Relaxed crystal structures

KLiMg3O4 (Cm), relaxed in r2SCAN:
{"group": "Cm", "cell": {"a": 11.378, "b": 3.391, "c": 7.949, "beta": 133.82}, "sites": [["K", "2a", 0, 0, 0], ["Li", "2a", 0.1913, 0, 0.8145], ["Mg", "2a", 0.3814, 0, 0.551], ["Mg", "2a", 0.649, 0, 0.475], ["Mg", "2a", 0.8084, 0, 0.1595], ["O", "2a", 0.2522, 0, 0.6411], ["O", "2a", 0.4151, 0, 0.2065], ["O", "2a", 0.6124, 0, 0.8239], ["O", "2a", 0.773, 0, 0.3689]]}

KLiO (P4/nmm), relaxed in r2SCAN:
{"group": "P4/nmm", "origin": 2, "cell": {"a": 5.477, "c": 3.534}, "sites": [["K", "2a", 0.75, 0.25, 0], ["Li", "2c", 0.25, 0.25, 0.3764], ["O", "2c", 0.25, 0.25, 0.8709]]}

KLiWO4 (Cc), relaxed in r2SCAN:
{"group": "Cc", "cell": {"a": 5.436, "b": 9.384, "c": 9.199, "beta": 88.76}, "sites": [["K", "4a", 0, -0.0005, 0.44], ["Li", "4a", -0.0363, 0.6933, 0.094], ["W", "4a", -0.0396, 0.349, 0.2076], ["O", "4a", 0.8891, 0.3014, 0.3907], ["O", "4a", 0.8339, 0.5211, 0.1766], ["O", "4a", 0.8173, 0.2255, 0.09], ["O", "4a", 0.2855, 0.3544, 0.1782]]}

K2LiInAs2 (Cmce), relaxed in r2SCAN:
{"group": "Cmce", "cell": {"a": 12.896, "b": 15.586, "c": 6.404}, "sites": [["K", "8f", 0, 0.8268, 0.2742], ["K", "8e", 0.25, 0.1761, 0.25], ["Li", "8d", 0.3805, 0, 0], ["In", "8d", 0.1319, 0, 0], ["As", "8f", 0, 0.0976, 0.23], ["As", "8e", 0.25, 0.8995, 0.25]]}

KLiZnO2 (Pnma), relaxed in r2SCAN:
{"group": "Pnma", "cell": {"a": 9.691, "b": 3.377, "c": 8.306}, "sites": [["K", "4c", 0.2564, 0.25, 0.3403], ["Zn", "4c", 0.0343, 0.25, 0.6259], ["Li", "4c", 0.0487, 0.25, 0.0738], ["O", "4c", 0.4959, 0.25, 0.6495], ["O", "4c", 0.3771, 0.25, 0.0407]]}

K2Li3InO4 (P-1), relaxed in r2SCAN:
{"group": "P-1", "cell": {"a": 5.787, "b": 6.777, "c": 7.45, "alpha": 103.68, "beta": 103.41, "gamma": 72.73}, "sites": [["K", "2i", 0.6707, 0.6827, 0.3595], ["K", "2i", 0.7048, 0.1629, 0.3783], ["Li", "2i", 0.6275, 0.5648, 0.9373], ["Li", "2i", 0.6182, 0.0917, 0.9505], ["Li", "2i", 0.9059, 0.222, 0.8046], ["In", "2i", 0.909, 0.7268, 0.8225], ["O", "2i", 0.739, 0.8301, 0.0615], ["O", "2i", 0.7221, 0.3377, 0.0698], ["O", "2i", 0.7639, 0.9843, 0.6922], ["O", "2i", 0.7691, 0.4726, 0.6917]]}

K2Li3LuO4 (P-1), relaxed in r2SCAN:
{"group": "P-1", "cell": {"a": 5.888, "b": 6.819, "c": 7.503, "alpha": 104.42, "beta": 103.24, "gamma": 72.87}, "sites": [["K", "2i", 0.6598, 0.693, 0.3547], ["K", "2i", 0.702, 0.1672, 0.3805], ["Li", "2i", 0.6218, 0.56, 0.9352], ["Li", "2i", 0.612, 0.0967, 0.9517], ["Li", "2i", 0.8942, 0.2196, 0.7966], ["Lu", "2i", 0.9099, 0.7256, 0.8253], ["O", "2i", 0.7409, 0.8308, 0.0572], ["O", "2i", 0.7204, 0.3388, 0.0703], ["O", "2i", 0.7615, 0.98, 0.6928], ["O", "2i", 0.7676, 0.4711, 0.695]]}

K2Li3TlO4 (P-1), relaxed in r2SCAN:
{"group": "P-1", "cell": {"a": 5.856, "b": 6.855, "c": 7.497, "alpha": 104.25, "beta": 103.3, "gamma": 72.83}, "sites": [["K", "2i", 0.6632, 0.6853, 0.3547], ["K", "2i", 0.7037, 0.1621, 0.3765], ["Li", "2i", 0.6305, 0.5674, 0.9385], ["Li", "2i", 0.619, 0.0875, 0.9495], ["Li", "2i", 0.9064, 0.2213, 0.8102], ["Tl", "2i", 0.9117, 0.7221, 0.8123], ["O", "2i", 0.7367, 0.8336, 0.0669], ["O", "2i", 0.7137, 0.3377, 0.0624], ["O", "2i", 0.7552, 0.9915, 0.6873], ["O", "2i", 0.7591, 0.4622, 0.6892]]}

K2Li3InO4 (P21/c), relaxed in r2SCAN:
{"group": "P2_1/c", "cell": {"a": 8.306, "b": 6.773, "c": 11.063, "beta": 120.92}, "sites": [["K", "4e", 0.6387, 0.6325, 0.9015], ["K", "4e", 0.6237, 0.1131, 0.9166], ["Li", "4e", 0.0631, 0.6134, 0.0962], ["Li", "4e", 0.0486, 0.1353, 0.0829], ["Li", "4e", 0.1958, 0.1277, 0.8014], ["In", "4e", 0.1778, 0.6197, 0.7935], ["O", "4e", 0.9387, 0.6266, 0.589], ["O", "4e", 0.9286, 0.1231, 0.5752], ["O", "4e", 0.3073, 0.8788, 0.7913], ["O", "4e", 0.3084, 0.3681, 0.783]]}
